Relaxed point defects in Pd2Si (P-62m)

Each is one defect in a periodic cell, named by the atoms that it adds and removes. Nearby atoms may have rearranged, and its site needn't be the most stable one. Unless it was free, the lattice is the bulk crystal's, which may come from another functional.

One interstitial H atom (HPd12Si6), relaxed in r2SCAN with the lattice free:
19
Lattice="3.3274 5.6252 0 3.2648 -5.5882 0 0 0 -6.9942" pbc="T T T"
Pd 1.76 -0.02 -6.89
Pd 4.397 -3.231 -5.245
H 2.43 -0.522 -5.245
Si 6.504 0.078 -5.245
Pd 4.045 0.21 -5.245
Pd 4.362 3.261 -5.245
Pd 1.76 -0.02 -3.599
Pd 5.682 -1.413 -3.46
Si 3.319 1.908 -3.459
Pd 2.431 -4.084 -3.425
Si 3.338 -1.879 -3.328
Pd 1.283 -2.146 -1.748
Si 0.058 -0.003 -1.748
Pd 3.962 0.086 -1.748
Pd 1.425 2.12 -1.748
Si 3.338 -1.879 -0.167
Pd 2.431 -4.084 -0.07
Pd 5.682 -1.413 -0.036
Si 3.319 1.908 -0.036
